Relaxed structures: Pnma Ir2Si(010) on P63/mmc Ru(10-10)

2 cells of Ir2Si(010) on 7 of Ru(10-10), with [100] along [1-21-3]; the film is strained by +4.4% and −4.1% in the plane and −0.1% along its normal. The learned potential PET-MAD placed the film on the substrate, for up to three pairs of terminations. DFT then relaxed up to 6 Å on each side of the interface, with the rest of the substrate held and the rest of the film rigid, and the same atoms of each slab alone.

The interface (48 Ir, 70 Ru and 24 Si atoms), relaxed in r2SCAN+rVV10:
142
Lattice="2.6992 4.2669 0 -13.4958 8.5338 0 0 0 35.84" pbc="T T F"
Ru -2.698 3.196 7.006
Ru 0.001 3.196 7.006
Ru -10.796 7.463 7.006
Ru -8.096 7.463 7.006
Ru -5.397 7.463 7.006
Ru -2.698 7.463 7.006
Ru -10.796 11.73 7.006
Ru -1.348 1.063 7.668
Ru -6.746 5.33 7.668
Ru -4.047 5.33 7.668
Ru -1.348 5.33 7.668
Ru -12.144 9.597 7.668
Ru -9.445 9.597 7.668
Ru -6.746 9.597 7.668
Ru -4.05 3.199 9.191
Ru -1.35 3.199 9.191
Ru 1.349 3.199 9.191
Ru -9.448 7.466 9.191
Ru -6.749 7.466 9.191
Ru -4.05 7.466 9.191
Ru -9.448 11.732 9.191
Ru 0 1.065 9.961
Ru -8.098 5.332 9.961
Ru -5.399 5.332 9.961
Ru -2.699 5.332 9.961
Ru 0 5.332 9.961
Ru -10.797 9.598 9.961
Ru -8.098 9.598 9.961
Ru -2.7 3.2 11.545
Ru -0.001 3.2 11.545
Ru -10.797 7.466 11.545
Ru -8.098 7.466 11.545
Ru -5.399 7.466 11.545
Ru -2.7 7.466 11.545
Ru -10.797 11.733 11.545
Ru -1.338 1.067 12.294
Ru -6.754 5.339 12.324
Ru -4.055 5.338 12.303
Ru -1.352 5.338 12.297
Ru -12.141 9.591 12.301
Ru -9.445 9.593 12.332
Ru -6.747 9.594 12.334
Ru -4.035 3.212 13.861
Ru -1.334 3.205 13.852
Ru 1.353 3.203 13.855
Ru -9.448 7.448 13.903
Ru -6.745 7.455 13.937
Ru -4.049 7.465 13.884
Ru -9.451 11.728 13.913
Ru -0.007 1.084 14.602
Ru -5.383 5.317 14.627
Ru -2.68 5.338 14.596
Ru 0.029 5.351 14.569
Ru -8.101 5.313 14.709
Ru -10.824 9.596 14.666
Ru -8.105 9.581 14.7
Ru -2.684 3.215 16.118
Ru 0.029 3.252 16.119
Ru -2.7 7.439 16.128
Ru -5.39 7.391 16.217
Ru -10.809 11.793 16.19
Ru -8.164 7.397 16.298
Ru -10.785 7.475 16.259
Ru -1.291 5.348 16.831
Ru -1.354 1.227 16.945
Ru -12.218 9.651 16.948
Ru -9.507 9.708 16.877
Ru -3.984 5.232 16.973
Ru -6.694 5.27 16.959
Ru -6.785 9.434 16.975
Ir -9.531 11.808 18.661
Ir -2.928 2.549 18.76
Ir -0.02 2.771 18.823
Ir -6.687 7.239 18.805
Ir -2.951 7.713 18.791
Si 1.746 4.359 18.886
Ir -9.482 6.837 18.924
Si -5.259 9.117 18.917
Si -11.057 9.787 18.939
Si -4.771 5.673 19.038
Ir -2.121 4.995 19.1
Ir -8.646 9.266 19.149
Si -1.521 2.965 20.754
Ir -0.013 4.86 20.794
Ir -11.448 11.226 20.789
Ir 0.06 0.954 20.887
Ir -6.637 5.271 20.855
Si -2.236 6.464 20.908
Ir -4.695 7.042 20.91
Si -8.185 7.318 20.874
Ir -10.594 8.553 20.948
Si -8.97 10.768 20.913
Ir -3.911 4.277 20.953
Ir -6.675 9.173 20.958
Ir -2.733 2.543 22.803
Ir -2.066 5.112 22.849
Ir 0.055 2.907 22.862
Si 1.46 4.798 22.853
Si -4.566 5.631 22.881
Ir -9.466 6.84 22.859
Ir -6.676 7.144 22.88
Ir -3.001 7.806 22.925
Si -5.236 9.038 22.9
Ir -8.816 9.414 22.858
Si -11.376 9.904 22.867
Ir -9.775 12.064 22.879
Ir -3.786 4.265 24.841
Ir -0.096 4.916 24.842
Ir -10.534 8.532 24.841
Ir -6.844 9.183 24.842
Ir 0.021 0.967 24.871
Si -1.507 2.994 24.858
Ir -6.727 5.234 24.871
Si -2.223 6.437 24.856
Ir -4.711 6.945 24.865
Si -8.255 7.261 24.858
Si -8.971 10.704 24.856
Ir -11.459 11.212 24.865
Ir -2.799 2.568 26.846
Ir -0.004 2.905 26.803
Ir -2.059 5.088 26.845
Ir -9.547 6.835 26.846
Ir -6.751 7.172 26.803
Ir -2.951 7.756 26.799
Ir -8.807 9.355 26.845
Ir -9.699 12.023 26.799
Si 1.429 4.799 26.858
Si -4.555 5.599 26.859
Si -5.318 9.066 26.858
Si -11.303 9.866 26.859
Ir 0.028 0.947 28.766
Ir -3.817 4.283 28.766
Ir -0.074 4.905 28.769
Ir -6.72 5.214 28.766
Ir -4.738 6.95 28.769
Ir -10.565 8.55 28.766
Ir -6.822 9.172 28.769
Ir -11.486 11.217 28.769
Si -1.453 2.915 28.861
Si -2.322 6.45 28.86
Si -8.201 7.182 28.861
Si -9.07 10.717 28.86

The strained slab of Pnma Ir2Si(010) alone (48 Ir and 24 Si atoms), relaxed in r2SCAN+rVV10:
72
Lattice="2.6992 4.2669 0 -13.4958 8.5338 0 0 0 23.04" pbc="T T F"
Si 1.448 4.905 6.511
Si -4.408 5.624 6.51
Si -5.3 9.172 6.511
Si -11.156 9.89 6.51
Ir -2.724 2.557 6.619
Ir 0.126 2.889 6.623
Ir -2.045 5.115 6.62
Ir -9.471 6.824 6.618
Ir -6.622 7.156 6.623
Ir -2.97 7.835 6.623
Ir -8.792 9.382 6.62
Ir -9.718 12.101 6.623
Ir 0.084 0.966 8.543
Si -1.45 3.015 8.518
Ir -6.664 5.233 8.543
Si -2.182 6.465 8.518
Ir -4.69 6.971 8.542
Si -8.198 7.283 8.518
Si -8.93 10.731 8.518
Ir -11.438 11.238 8.542
Ir -3.807 4.293 8.591
Ir -0.015 4.883 8.592
Ir -10.555 8.559 8.591
Ir -6.763 9.15 8.591
Ir -2.716 2.551 10.504
Si 1.51 4.764 10.525
Ir -2.057 5.122 10.504
Si -4.567 5.621 10.522
Ir -9.464 6.818 10.504
Si -5.238 9.031 10.525
Ir -8.805 9.389 10.504
Si -11.315 9.887 10.522
Ir 0.087 2.875 10.551
Ir -6.661 7.142 10.551
Ir -2.966 7.794 10.55
Ir -9.714 12.06 10.55
Ir 0.046 0.955 12.529
Si -1.482 2.982 12.516
Ir -3.761 4.253 12.5
Ir -0.071 4.904 12.501
Ir -6.702 5.221 12.529
Si -2.198 6.425 12.515
Ir -4.686 6.933 12.524
Si -8.229 7.249 12.516
Ir -10.509 8.52 12.5
Ir -6.819 9.171 12.501
Si -8.946 10.692 12.515
Ir -11.434 11.2 12.524
Ir -2.774 2.556 14.504
Ir 0.021 2.893 14.461
Si 1.454 4.787 14.517
Ir -2.034 5.076 14.504
Si -4.53 5.587 14.518
Ir -9.522 6.823 14.504
Ir -6.726 7.16 14.461
Ir -2.926 7.744 14.458
Si -5.293 9.054 14.517
Ir -8.782 9.343 14.504
Si -11.278 9.854 14.518
Ir -9.674 12.011 14.458
Ir 0.053 0.935 16.424
Ir -3.792 4.271 16.425
Ir -0.049 4.893 16.428
Ir -6.695 5.202 16.424
Ir -4.713 6.938 16.428
Ir -10.54 8.538 16.425
Ir -6.797 9.16 16.428
Ir -11.461 11.205 16.428
Si -1.428 2.903 16.519
Si -2.297 6.438 16.519
Si -8.176 7.17 16.519
Si -9.045 10.705 16.519
